Relaxed structures from a DFT study of one Mg atom on free-standing monolayer h-BN with a four-atom hole (one N and its three neighbours)

They can include metastable forms and reference structures, such as a clean host or a free molecule. Learned potentials proposed many of the starting structures, and made any amorphous part.

A slab (B33MgN35, net moment 2 μB), relaxed in r2SCAN+rVV10:
69
Lattice="14.9964 0 0 -7.4982 12.9873 0 0 0 14" pbc="T T F"
N 8.754 10.807 6.67
N 1.244 2.194 6.755
B 8.732 9.376 6.837
B 2.496 2.834 6.922
N 11.24 6.462 6.943
B 9.99 7.186 6.914
N -2.505 8.625 6.937
N 9.985 8.633 6.852
B -3.756 9.351 6.896
N -3.752 10.787 6.937
B -5.016 11.524 6.897
B 3.685 0.677 7.048
B 6.232 0.684 7.028
B 8.755 0.684 6.992
B 11.301 0.678 6.969
N 3.742 2.122 7.021
N 6.242 2.127 7.031
N 8.746 2.127 6.987
N 11.246 2.123 6.99
B -0.003 2.815 6.995
B 4.987 2.845 7.029
B 7.494 2.849 7.009
B 10.001 2.845 6.984
N -0.003 4.293 6.997
N 2.499 4.294 6.965
N 4.996 4.294 7.026
N 7.494 4.295 7.007
N 9.992 4.294 6.983
N 12.491 4.293 7.032
B -1.253 5.01 7.01
B 1.246 5.01 6.986
B 3.747 5.016 7.017
B 6.245 5.017 7.029
B 8.743 5.017 6.981
B 11.242 5.015 6.986
N -1.254 6.458 6.985
N 1.247 6.458 7.014
N 8.741 6.465 6.954
B -2.505 7.18 6.952
B -0.004 7.18 7
B 2.497 7.18 7.049
B 7.495 7.195 7.003
N -0.004 8.625 7.003
N 7.495 8.644 7.002
B -1.255 9.347 6.976
B 1.247 9.347 7.032
N -1.255 10.791 6.991
N 1.247 10.791 7.023
B -2.512 11.51 6.993
B -0.004 11.512 7.008
B 2.504 11.511 7.023
Mg 7.497 12.521 6.999
N -5.067 12.944 7.044
N 5.057 12.945 6.973
N -2.529 12.954 7.038
N -0.005 12.954 7.01
N 2.52 12.954 6.981
B 12.493 2.834 7.077
N 3.749 6.462 7.059
N 6.248 6.466 7.053
B 4.999 7.187 7.09
N 2.498 8.625 7.068
B 3.748 9.352 7.11
N 3.744 10.788 7.074
B 5.008 11.525 7.115
N -1.25 2.193 7.232
N 5.004 8.634 7.151
B 6.258 9.378 7.165
N 6.237 10.81 7.33

A slab (B33MgN35), relaxed in r2SCAN+rVV10:
69
Lattice="14.9964 0 0 -7.4982 12.9873 0 0 0 14" pbc="T T F"
N 4.931 12.954 6.594
N 9.998 0 6.849
B 11.253 0.732 6.805
N 1.216 2.111 6.753
B 2.465 2.826 6.833
N 2.49 4.292 6.836
B 8.751 0.723 6.916
N 8.748 2.166 6.933
N 11.249 2.165 6.933
B 0.002 2.835 6.896
B 4.99 2.872 6.945
B 9.997 2.888 6.949
N -0.006 4.305 6.904
N 4.995 4.317 6.903
N 7.498 4.331 6.945
B 1.245 5.023 6.87
B 3.741 5.028 6.879
B 6.246 5.05 6.93
N 1.251 6.474 6.898
N 3.748 6.477 6.902
N 6.251 6.495 6.946
B 0.005 7.199 6.931
B 2.501 7.201 6.904
B 4.999 7.21 6.946
N 0.007 8.645 6.942
N 2.506 8.649 6.913
B 1.257 9.37 6.924
B 3.759 9.377 6.935
N 1.26 10.816 6.922
N 3.757 10.825 6.894
B 2.508 11.544 6.878
B 5.037 11.568 6.91
B 6.259 0.718 7.028
N 3.74 2.14 6.959
N 6.248 2.16 6.984
B 7.497 2.887 6.953
B 12.512 2.85 7.027
N 9.997 4.331 6.983
N 12.499 4.307 7.029
B -1.246 5.03 6.973
B 11.249 5.046 7.005
B 8.746 5.059 6.96
N -1.247 6.476 6.961
N 8.748 6.503 6.956
N 11.245 6.494 6.99
B -2.496 7.206 6.982
B 7.5 7.234 6.956
B 9.994 7.233 6.97
N -2.492 8.647 6.99
N -5.007 8.683 6.966
N 5.001 8.654 6.989
N 7.504 8.678 6.975
B -3.743 9.376 7
B -1.241 9.368 6.98
B 8.732 9.456 6.959
N -1.235 10.813 7.01
N -6.254 10.897 6.983
B 0.012 11.538 6.969
N 0.009 12.983 6.972
Mg 0.498 0.111 7.101
N 13.76 2.11 7.124
B 6.261 9.394 7.058
N -3.723 10.81 7.056
B -4.99 11.53 7.12
B -2.483 11.535 7.077
N -2.481 12.981 7.122
B 3.755 0.71 7.159
N 6.179 10.803 7.228
N -4.94 12.947 7.406

A slab (B33MgN35), relaxed in r2SCAN+rVV10:
69
Lattice="14.9964 0 0 -7.4982 12.9873 0 0 0 14" pbc="T T F"
N -1.255 2.236 6.598
B 12.49 2.874 6.803
N 12.496 4.327 6.844
N 5.026 8.685 6.838
B 6.283 9.44 6.834
N 6.278 10.879 6.751
N 6.239 2.159 6.948
N 11.246 2.162 6.925
B -0.002 2.838 6.915
B 9.995 2.885 6.94
N 0.001 4.319 6.896
N 4.998 4.326 6.947
N 7.496 4.328 6.939
N 9.995 4.327 6.925
B -1.245 5.041 6.876
B 1.256 5.042 6.938
B 11.247 5.046 6.907
B 3.753 5.053 6.949
B 6.247 5.053 6.929
B 8.745 5.05 6.946
N -1.239 6.487 6.916
N 1.26 6.491 6.913
N 3.762 6.502 6.906
N 6.257 6.502 6.904
B 0.012 7.212 6.919
B 2.512 7.22 6.905
B 5.013 7.233 6.882
B 7.506 7.23 6.943
N 0.015 8.657 6.932
N 2.517 8.666 6.895
B 1.266 9.382 6.923
B 3.771 9.397 6.869
N 3.766 10.84 6.901
B 5.044 11.568 6.893
N 7.496 0.001 6.976
N 10.016 0.008 7.019
B 3.675 0.696 6.954
B 6.23 0.715 6.958
B 8.751 0.722 6.992
B 11.284 0.726 7.019
N 3.734 2.148 6.975
N 8.745 2.164 6.972
B 4.982 2.875 6.953
B 7.489 2.884 6.952
N 2.503 4.328 6.994
N -3.741 6.486 6.962
N 8.751 6.495 6.979
B -2.489 7.206 6.959
B 10.006 7.207 7.019
N -2.484 8.649 6.997
N 7.514 8.678 6.959
B -1.236 9.377 6.967
N -3.725 10.805 7.042
N -1.237 10.82 6.974
N 1.265 10.828 6.95
B -2.493 11.539 6.985
B 0.009 11.545 6.968
B 2.518 11.55 6.964
N -5.067 12.953 6.98
N -2.527 12.981 6.954
N 12.548 0.017 7.121
B 2.492 2.868 7.062
N -4.984 8.644 7.112
B -3.733 9.368 7.064
B -4.981 11.541 7.113
Mg 7.656 12.496 7.103
N 1.231 2.233 7.233
B 8.762 9.379 7.155
N -6.183 10.79 7.402
